Relaxed structures: Ca3Sb2S4Te2

In Ca3Sb2S4Te2, every Ca atom was replaced by Cd, Ba or Pb. Each began in the structure of Ca3Sb2S4Te2, and the atoms and the lattice relaxed within its symmetry.

Ca3Sb2S4Te2 (R-3m), relaxed in r2SCAN+rVV10 (our DFT code):
{"group": "R-3m", "cell": {"a": 4.083, "c": 60.008}, "sites": [["Ca", "3a", 0, 0, 0], ["Ca", "6c", 0, 0, 0.2794], ["S", "6c", 0, 0, 0.0804], ["S", "6c", 0, 0, 0.3603], ["Sb", "6c", 0, 0, 0.4433], ["Te", "6c", 0, 0, 0.1939]]}

Ca3Sb2S4Te2 (R-3m), relaxed in optB88-vdW (VASP):
{"group": "R-3m", "cell": {"a": 4.101, "c": 60.039}, "sites": [["Ca", "3a", 0, 0, 0], ["Ca", "6c", 0, 0, 0.2797], ["S", "6c", 0, 0, 0.0799], ["S", "6c", 0, 0, 0.3602], ["Sb", "6c", 0, 0, 0.4433], ["Te", "6c", 0, 0, 0.1933]]}

Ca3Sb2S4Te2 (R-3m), relaxed in LDA (CP2K):
{"group": "R-3m", "cell": {"a": 4.04, "c": 58.646}, "sites": [["Ca", "3a", 0, 0, 0], ["Ca", "6c", 0, 0, 0.2791], ["S", "6c", 0, 0, 0.0808], ["S", "6c", 0, 0, 0.3604], ["Sb", "6c", 0, 0, 0.444], ["Te", "6c", 0, 0, 0.1924]]}

Cd3Sb2S4Te2 (R-3m), relaxed in rVV10 (our DFT code):
{"group": "R-3m", "cell": {"a": 4.069, "c": 58.654}, "sites": [["Cd", "3a", 0, 0, 0], ["Cd", "6c", 0, 0, 0.281], ["S", "6c", 0, 0, 0.0779], ["S", "6c", 0, 0, 0.3596], ["Sb", "6c", 0, 0, 0.4418], ["Te", "6c", 0, 0, 0.1936]]}

Cd3Sb2S4Te2 (R-3m), relaxed in BEEF-vdW (VASP):
{"group": "R-3m", "cell": {"a": 4.069, "c": 59.816}, "sites": [["Cd", "3a", 0, 0, 0], ["Cd", "6c", 0, 0, 0.2815], ["S", "6c", 0, 0, 0.0773], ["S", "6c", 0, 0, 0.3594], ["Sb", "6c", 0, 0, 0.4403], ["Te", "6c", 0, 0, 0.1959]]}

Ba3Sb2S4Te2 (R-3m), relaxed in rVV10 (our DFT code):
{"group": "R-3m", "cell": {"a": 4.421, "c": 62.814}, "sites": [["Ba", "3a", 0, 0, 0], ["Ba", "6c", 0, 0, 0.2729], ["S", "6c", 0, 0, 0.0898], ["S", "6c", 0, 0, 0.3635], ["Sb", "6c", 0, 0, 0.4501], ["Te", "6c", 0, 0, 0.1896]]}

Ba3Sb2S4Te2 (R-3m), relaxed in BEEF-vdW (VASP):
{"group": "R-3m", "cell": {"a": 4.427, "c": 63.948}, "sites": [["Ba", "3a", 0, 0, 0], ["Ba", "6c", 0, 0, 0.2735], ["S", "6c", 0, 0, 0.0889], ["S", "6c", 0, 0, 0.3632], ["Sb", "6c", 0, 0, 0.4487], ["Te", "6c", 0, 0, 0.1918]]}

Pb3Sb2S4Te2 (R-3m), relaxed in rVV10 (our DFT code):
{"group": "R-3m", "cell": {"a": 4.253, "c": 61.206}, "sites": [["Pb", "3a", 0, 0, 0], ["Pb", "6c", 0, 0, 0.2762], ["S", "6c", 0, 0, 0.0853], ["S", "6c", 0, 0, 0.3618], ["Sb", "6c", 0, 0, 0.4467], ["Te", "6c", 0, 0, 0.1912]]}

Pb3Sb2S4Te2 (R-3m), relaxed in optB88-vdW (VASP):
{"group": "R-3m", "cell": {"a": 4.218, "c": 61.037}, "sites": [["Pb", "3a", 0, 0, 0], ["Pb", "6c", 0, 0, 0.2765], ["S", "6c", 0, 0, 0.085], ["S", "6c", 0, 0, 0.3617], ["Sb", "6c", 0, 0, 0.4461], ["Te", "6c", 0, 0, 0.1918]]}

Pb3Sb2S4Te2 (R-3m), relaxed in BEEF-vdW (VASP):
{"group": "R-3m", "cell": {"a": 4.252, "c": 62.46}, "sites": [["Pb", "3a", 0, 0, 0], ["Pb", "6c", 0, 0, 0.2769], ["S", "6c", 0, 0, 0.0844], ["S", "6c", 0, 0, 0.3615], ["Sb", "6c", 0, 0, 0.4451], ["Te", "6c", 0, 0, 0.1936]]}

Pb3Sb2S4Te2 (R-3m), relaxed in LDA (CP2K):
{"group": "R-3m", "cell": {"a": 4.12, "c": 59.118}, "sites": [["Pb", "3a", 0, 0, 0], ["Pb", "6c", 0, 0, 0.2767], ["S", "6c", 0, 0, 0.0845], ["S", "6c", 0, 0, 0.3616], ["Sb", "6c", 0, 0, 0.446], ["Te", "6c", 0, 0, 0.1912]]}

Cd3Sb2S4Te2 (R-3m), held on the lattice of Ca3Sb2S4Te2, relaxed in r2SCAN+rVV10 (our DFT code):
{"group": "R-3m", "cell": {"a": 4.083, "c": 60.0}, "sites": [["Cd", "3a", 0, 0, 0], ["Cd", "6c", 0, 0, 0.2834], ["S", "6c", 0, 0, 0.0742], ["S", "6c", 0, 0, 0.3584], ["Sb", "6c", 0, 0, 0.4366], ["Te", "6c", 0, 0, 0.2005]]}

Cd3Sb2S4Te2 (R-3m), held on the lattice of Ca3Sb2S4Te2, relaxed in rVV10 (our DFT code):
{"group": "R-3m", "cell": {"a": 4.131, "c": 60.139}, "sites": [["Cd", "3a", 0, 0, 0], ["Cd", "6c", 0, 0, 0.282], ["S", "6c", 0, 0, 0.0763], ["S", "6c", 0, 0, 0.3591], ["Sb", "6c", 0, 0, 0.4395], ["Te", "6c", 0, 0, 0.1969]]}

Cd3Sb2S4Te2 (R-3m), held on the lattice of Ca3Sb2S4Te2, relaxed in BEEF-vdW (VASP):
{"group": "R-3m", "cell": {"a": 4.14, "c": 61.43}, "sites": [["Cd", "3a", 0, 0, 0], ["Cd", "6c", 0, 0, 0.2833], ["S", "6c", 0, 0, 0.0745], ["S", "6c", 0, 0, 0.3585], ["Sb", "6c", 0, 0, 0.4365], ["Te", "6c", 0, 0, 0.201]]}
